Relaxed structures: R-3m Sb(0001) on P-6m2 TaN(10-11)

4 cells of Sb(0001) on 6 of TaN(10-11), with [10-10] along [10-1-2]; the film is strained by +2.4% and +1.5% in the plane and −2.6% along its normal. The learned potential PET-MAD placed the film on the substrate, for up to three pairs of terminations. DFT then relaxed up to 6 Å on each side of the interface, with the rest of the substrate held and the rest of the film rigid, and the same atoms of each slab alone.

The interface (N42Sb32Ta42), relaxed in r2SCAN+rVV10:
116
Lattice="0 7.6785 0 -8.7915 0 0 0 0 40.32" pbc="T T F"
N -5.862 2.987 6.866
N -2.931 2.987 6.866
N -0.001 2.987 6.866
N -7.327 6.826 6.866
N -4.396 6.826 6.866
N -1.466 6.826 6.866
Ta -7.321 1.493 7.112
Ta -4.391 1.493 7.112
Ta -1.46 1.493 7.112
Ta -8.787 5.332 7.112
Ta -5.856 5.332 7.112
Ta -2.926 5.332 7.112
N -5.861 0.914 8.691
N -2.93 0.914 8.691
N 0.001 0.914 8.691
N -7.326 4.753 8.691
N -4.395 4.753 8.691
N -1.465 4.753 8.691
Ta -8.79 3.108 8.99
Ta -5.86 3.108 8.99
Ta -2.929 3.108 8.99
Ta -7.325 6.948 8.99
Ta -4.394 6.948 8.99
Ta -1.464 6.948 8.99
N -7.326 2.589 10.611
N -4.396 2.589 10.611
N -1.465 2.589 10.611
N -5.861 6.428 10.611
N -2.93 6.428 10.611
N 0 6.428 10.611
Ta -5.86 0.962 10.898
Ta -2.93 0.962 10.898
Ta 0.001 0.962 10.898
Ta -7.325 4.801 10.898
Ta -4.395 4.801 10.898
Ta -1.464 4.801 10.898
N -7.326 0.446 12.482
N -4.396 0.446 12.482
N -1.465 0.446 12.482
N -5.861 4.285 12.482
N -2.93 4.285 12.482
N 0 4.285 12.482
Ta -7.326 2.646 12.799
Ta -4.396 2.646 12.799
Ta -1.465 2.646 12.799
Ta -5.861 6.485 12.799
Ta -2.93 6.485 12.799
Ta 0 6.485 12.799
N -5.862 2.128 14.393
N -2.932 2.13 14.389
N 0.001 2.131 14.386
N -7.325 5.969 14.389
N -4.395 5.967 14.393
N -1.466 5.97 14.386
Ta -7.328 0.487 14.699
Ta -4.396 0.484 14.703
Ta -1.465 0.49 14.699
Ta -5.862 4.323 14.703
Ta -2.929 4.327 14.699
Ta -0.001 4.33 14.699
N -7.326 3.821 16.301
N -4.396 3.813 16.311
N -1.465 3.827 16.289
N -5.862 7.652 16.311
N -2.932 7.66 16.301
N -0.001 7.667 16.289
Ta -5.867 2.164 16.624
Ta -2.929 2.169 16.613
Ta -0.001 2.179 16.613
Ta -7.329 6.008 16.613
Ta -4.391 6.003 16.624
Ta -1.465 6.018 16.613
N -7.336 1.68 18.135
N -4.399 1.667 18.11
N -1.459 1.715 18.091
N -5.859 5.506 18.111
N -2.922 5.519 18.135
N -0.007 5.554 18.091
Ta -2.898 0.029 18.531
Ta -0.011 0.046 18.517
Ta -4.388 3.827 18.512
Ta -7.361 3.868 18.532
Ta -1.455 3.884 18.518
Ta -5.869 7.667 18.511
Sb -2.823 2.831 20.845
Sb -7.433 6.68 20.844
Sb -5.931 3.319 20.957
Sb -4.332 7.156 20.956
Sb -1.372 0.11 21.095
Sb -0.105 3.963 21.098
Sb -6.218 1.011 22.587
Sb -4.042 4.848 22.584
Sb -8.418 2.239 24.561
Sb -4.059 2.264 24.581
Sb -6.201 6.103 24.579
Sb -1.843 6.079 24.563
Sb -6.23 3.555 26.067
Sb -1.834 3.555 26.067
Sb -8.428 7.394 26.067
Sb -4.032 7.394 26.067
Sb -6.23 0.995 28.269
Sb -1.834 0.995 28.269
Sb -8.428 4.834 28.269
Sb -4.032 4.834 28.269
Sb -8.426 2.279 29.722
Sb -4.031 2.279 29.722
Sb -6.228 6.118 29.722
Sb -1.833 6.118 29.722
Sb -6.228 3.566 32.01
Sb -1.832 3.566 32.01
Sb -8.426 7.405 32.01
Sb -4.03 7.405 32.01
Sb -6.23 1.011 33.471
Sb -1.835 1.011 33.471
Sb -8.428 4.85 33.471
Sb -4.032 4.85 33.471

The strained slab of R-3m Sb(0001) alone (Sb32), relaxed in r2SCAN+rVV10:
32
Lattice="0 7.6785 0 -8.7915 0 0 0 0 25.92" pbc="T T F"
Sb -6.242 3.595 6.625
Sb -1.846 3.595 6.625
Sb -8.439 7.435 6.624
Sb -4.044 7.435 6.625
Sb -6.242 1.031 8.121
Sb -1.846 1.031 8.121
Sb -8.439 4.87 8.121
Sb -4.044 4.87 8.121
Sb -8.44 2.323 10.379
Sb -4.044 2.323 10.379
Sb -6.242 6.162 10.379
Sb -1.846 6.162 10.379
Sb -6.242 3.603 11.858
Sb -1.846 3.603 11.858
Sb -8.44 7.442 11.858
Sb -4.044 7.442 11.858
Sb -6.242 1.043 14.061
Sb -1.846 1.043 14.061
Sb -8.44 4.882 14.061
Sb -4.044 4.882 14.061
Sb -8.438 2.326 15.513
Sb -4.043 2.326 15.513
Sb -6.241 6.166 15.513
Sb -1.845 6.166 15.513
Sb -6.24 3.614 17.802
Sb -1.844 3.614 17.802
Sb -8.438 7.453 17.802
Sb -4.042 7.453 17.802
Sb -6.243 1.059 19.263
Sb -1.847 1.059 19.263
Sb -8.441 4.898 19.263
Sb -4.045 4.898 19.263
